Relaxed structures: Hf3Fe4Al

In Hf3Fe4Al, every Al atom was replaced by Ga, In or Sn. Each began in the structure of Hf3Fe4Al, and the atoms and the lattice relaxed within its symmetry.

Hf3Fe4Al (R-3m), relaxed in rVV10 (our DFT code):
{"group": "R-3m", "cell": {"a": 4.36, "c": 21.465}, "sites": [["Al", "3b", 0, 0, 0.5], ["Fe", "6c", 0, 0, 0.1245], ["Fe", "6c", 0, 0, 0.376], ["Hf", "3a", 0, 0, 0], ["Hf", "6c", 0, 0, 0.2448]]}

Hf3Fe4Al (R-3m), relaxed in vdW-DF2 (VASP):
{"group": "R-3m", "cell": {"a": 4.415, "c": 21.735}, "sites": [["Al", "3b", 0, 0, 0.5], ["Fe", "6c", 0, 0, 0.1244], ["Fe", "6c", 0, 0, 0.376], ["Hf", "3a", 0, 0, 0], ["Hf", "6c", 0, 0, 0.2444]]}

Hf3Fe4Al (R-3m), relaxed in r2SCAN+rVV10 (our DFT code):
{"group": "R-3m", "cell": {"a": 4.301, "c": 21.145}, "sites": [["Al", "3b", 0, 0, 0.5], ["Fe", "6c", 0, 0, 0.1244], ["Fe", "6c", 0, 0, 0.3759], ["Hf", "3a", 0, 0, 0], ["Hf", "6c", 0, 0, 0.2447]]}

Hf3Fe4Al (R-3m), relaxed in HSE06 (our DFT code):
{"group": "R-3m", "cell": {"a": 4.315, "c": 21.27}, "sites": [["Al", "3b", 0, 0, 0.5], ["Fe", "6c", 0, 0, 0.1245], ["Fe", "6c", 0, 0, 0.3755], ["Hf", "3a", 0, 0, 0], ["Hf", "6c", 0, 0, 0.2445]]}

Hf3Fe4Ga (R-3m), relaxed in PBEsol (VASP):
{"group": "R-3m", "cell": {"a": 4.278, "c": 21.049}, "sites": [["Fe", "6c", 0, 0, 0.1236], ["Fe", "6c", 0, 0, 0.3757], ["Ga", "3b", 0, 0, 0.5], ["Hf", "3a", 0, 0, 0], ["Hf", "6c", 0, 0, 0.2442]]}

Hf3Fe4Ga (R-3m), relaxed in rVV10 (our DFT code):
{"group": "R-3m", "cell": {"a": 4.365, "c": 21.473}, "sites": [["Fe", "6c", 0, 0, 0.1236], ["Fe", "6c", 0, 0, 0.3757], ["Ga", "3b", 0, 0, 0.5], ["Hf", "3a", 0, 0, 0], ["Hf", "6c", 0, 0, 0.2444]]}

Hf3Fe4Ga (R-3m), relaxed in vdW-DF2 (VASP):
{"group": "R-3m", "cell": {"a": 4.426, "c": 21.774}, "sites": [["Fe", "6c", 0, 0, 0.1232], ["Fe", "6c", 0, 0, 0.3753], ["Ga", "3b", 0, 0, 0.5], ["Hf", "3a", 0, 0, 0], ["Hf", "6c", 0, 0, 0.2443]]}

Hf3Fe4Ga (R-3m), relaxed in r2SCAN+rVV10 (our DFT code):
{"group": "R-3m", "cell": {"a": 4.299, "c": 21.126}, "sites": [["Fe", "6c", 0, 0, 0.1235], ["Fe", "6c", 0, 0, 0.3758], ["Ga", "3b", 0, 0, 0.5], ["Hf", "3a", 0, 0, 0], ["Hf", "6c", 0, 0, 0.2441]]}

Hf3Fe4Ga (R-3m), relaxed in HSE06 (our DFT code):
{"group": "R-3m", "cell": {"a": 4.317, "c": 21.254}, "sites": [["Fe", "6c", 0, 0, 0.1236], ["Fe", "6c", 0, 0, 0.3751], ["Ga", "3b", 0, 0, 0.5], ["Hf", "3a", 0, 0, 0], ["Hf", "6c", 0, 0, 0.2441]]}

Hf3Fe4In (R-3m), relaxed in PBEsol (VASP):
{"group": "R-3m", "cell": {"a": 4.359, "c": 21.319}, "sites": [["Fe", "6c", 0, 0, 0.121], ["Fe", "6c", 0, 0, 0.3731], ["Hf", "3a", 0, 0, 0], ["Hf", "6c", 0, 0, 0.2466], ["In", "3b", 0, 0, 0.5]]}

Hf3Fe4In (R-3m), relaxed in rVV10 (our DFT code):
{"group": "R-3m", "cell": {"a": 4.443, "c": 21.767}, "sites": [["Fe", "6c", 0, 0, 0.1213], ["Fe", "6c", 0, 0, 0.3731], ["Hf", "3a", 0, 0, 0], ["Hf", "6c", 0, 0, 0.2468], ["In", "3b", 0, 0, 0.5]]}

Hf3Fe4In (R-3m), relaxed in vdW-DF2 (VASP):
{"group": "R-3m", "cell": {"a": 4.507, "c": 22.092}, "sites": [["Fe", "6c", 0, 0, 0.1207], ["Fe", "6c", 0, 0, 0.3726], ["Hf", "3a", 0, 0, 0], ["Hf", "6c", 0, 0, 0.247], ["In", "3b", 0, 0, 0.5]]}

Hf3Fe4In (R-3m), relaxed in r2SCAN+rVV10 (our DFT code):
{"group": "R-3m", "cell": {"a": 4.378, "c": 21.437}, "sites": [["Fe", "6c", 0, 0, 0.1212], ["Fe", "6c", 0, 0, 0.3732], ["Hf", "3a", 0, 0, 0], ["Hf", "6c", 0, 0, 0.2466], ["In", "3b", 0, 0, 0.5]]}

Hf3Fe4In (R-3m), relaxed in HSE06 (our DFT code):
{"group": "R-3m", "cell": {"a": 4.393, "c": 21.582}, "sites": [["Fe", "6c", 0, 0, 0.1215], ["Fe", "6c", 0, 0, 0.3729], ["Hf", "3a", 0, 0, 0], ["Hf", "6c", 0, 0, 0.2464], ["In", "3b", 0, 0, 0.5]]}

Hf3Fe4Sn (R-3m), relaxed in PBEsol (VASP):
{"group": "R-3m", "cell": {"a": 4.345, "c": 21.447}, "sites": [["Fe", "6c", 0, 0, 0.1228], ["Fe", "6c", 0, 0, 0.3734], ["Hf", "3a", 0, 0, 0], ["Hf", "6c", 0, 0, 0.2477], ["Sn", "3b", 0, 0, 0.5]]}

Hf3Fe4Sn (R-3m), relaxed in rVV10 (our DFT code):
{"group": "R-3m", "cell": {"a": 4.429, "c": 21.867}, "sites": [["Fe", "6c", 0, 0, 0.1229], ["Fe", "6c", 0, 0, 0.3734], ["Hf", "3a", 0, 0, 0], ["Hf", "6c", 0, 0, 0.2478], ["Sn", "3b", 0, 0, 0.5]]}

Hf3Fe4Sn (R-3m), relaxed in vdW-DF2 (VASP):
{"group": "R-3m", "cell": {"a": 4.491, "c": 22.209}, "sites": [["Fe", "6c", 0, 0, 0.1222], ["Fe", "6c", 0, 0, 0.3729], ["Hf", "3a", 0, 0, 0], ["Hf", "6c", 0, 0, 0.248], ["Sn", "3b", 0, 0, 0.5]]}

Hf3Fe4Sn (R-3m), relaxed in r2SCAN+rVV10 (our DFT code):
{"group": "R-3m", "cell": {"a": 4.365, "c": 21.562}, "sites": [["Fe", "6c", 0, 0, 0.1229], ["Fe", "6c", 0, 0, 0.3736], ["Hf", "3a", 0, 0, 0], ["Hf", "6c", 0, 0, 0.2476], ["Sn", "3b", 0, 0, 0.5]]}

Hf3Fe4Sn (R-3m), relaxed in HSE06 (our DFT code):
{"group": "R-3m", "cell": {"a": 4.381, "c": 21.65}, "sites": [["Fe", "6c", 0, 0, 0.123], ["Fe", "6c", 0, 0, 0.3736], ["Hf", "3a", 0, 0, 0], ["Hf", "6c", 0, 0, 0.2475], ["Sn", "3b", 0, 0, 0.5]]}

Hf3Fe4Sn (R-3m), held on the lattice of Hf3Fe4Al, relaxed in r2SCAN (our DFT code):
{"group": "R-3m", "cell": {"a": 4.315, "c": 21.209}, "sites": [["Fe", "6c", 0, 0, 0.123], ["Fe", "6c", 0, 0, 0.3736], ["Hf", "3a", 0, 0, 0], ["Hf", "6c", 0, 0, 0.2475], ["Sn", "3b", 0, 0, 0.5]]}

Hf3Fe4Sn (R-3m), held on the lattice of Hf3Fe4Al, relaxed in PBEsol (VASP):
{"group": "R-3m", "cell": {"a": 4.281, "c": 21.066}, "sites": [["Fe", "6c", 0, 0, 0.1228], ["Fe", "6c", 0, 0, 0.3734], ["Hf", "3a", 0, 0, 0], ["Hf", "6c", 0, 0, 0.2476], ["Sn", "3b", 0, 0, 0.5]]}

Hf3Fe4Sn (R-3m), held on the lattice of Hf3Fe4Al, relaxed in rVV10 (our DFT code):
{"group": "R-3m", "cell": {"a": 4.36, "c": 21.465}, "sites": [["Fe", "6c", 0, 0, 0.123], ["Fe", "6c", 0, 0, 0.3735], ["Hf", "3a", 0, 0, 0], ["Hf", "6c", 0, 0, 0.2477], ["Sn", "3b", 0, 0, 0.5]]}

Hf3Fe4Sn (R-3m), held on the lattice of Hf3Fe4Al, relaxed in vdW-DF2 (VASP):
{"group": "R-3m", "cell": {"a": 4.415, "c": 21.737}, "sites": [["Fe", "6c", 0, 0, 0.1225], ["Fe", "6c", 0, 0, 0.3731], ["Hf", "3a", 0, 0, 0], ["Hf", "6c", 0, 0, 0.2478], ["Sn", "3b", 0, 0, 0.5]]}

Hf3Fe4Sn (R-3m), held on the lattice of Hf3Fe4Al, relaxed in r2SCAN+rVV10 (our DFT code):
{"group": "R-3m", "cell": {"a": 4.301, "c": 21.146}, "sites": [["Fe", "6c", 0, 0, 0.123], ["Fe", "6c", 0, 0, 0.3736], ["Hf", "3a", 0, 0, 0], ["Hf", "6c", 0, 0, 0.2475], ["Sn", "3b", 0, 0, 0.5]]}

Hf3Fe4Sn (R-3m), held on the lattice of Hf3Fe4Al, relaxed in HSE06 (our DFT code):
{"group": "R-3m", "cell": {"a": 4.315, "c": 21.268}, "sites": [["Fe", "6c", 0, 0, 0.1231], ["Fe", "6c", 0, 0, 0.3737], ["Hf", "3a", 0, 0, 0], ["Hf", "6c", 0, 0, 0.2474], ["Sn", "3b", 0, 0, 0.5]]}
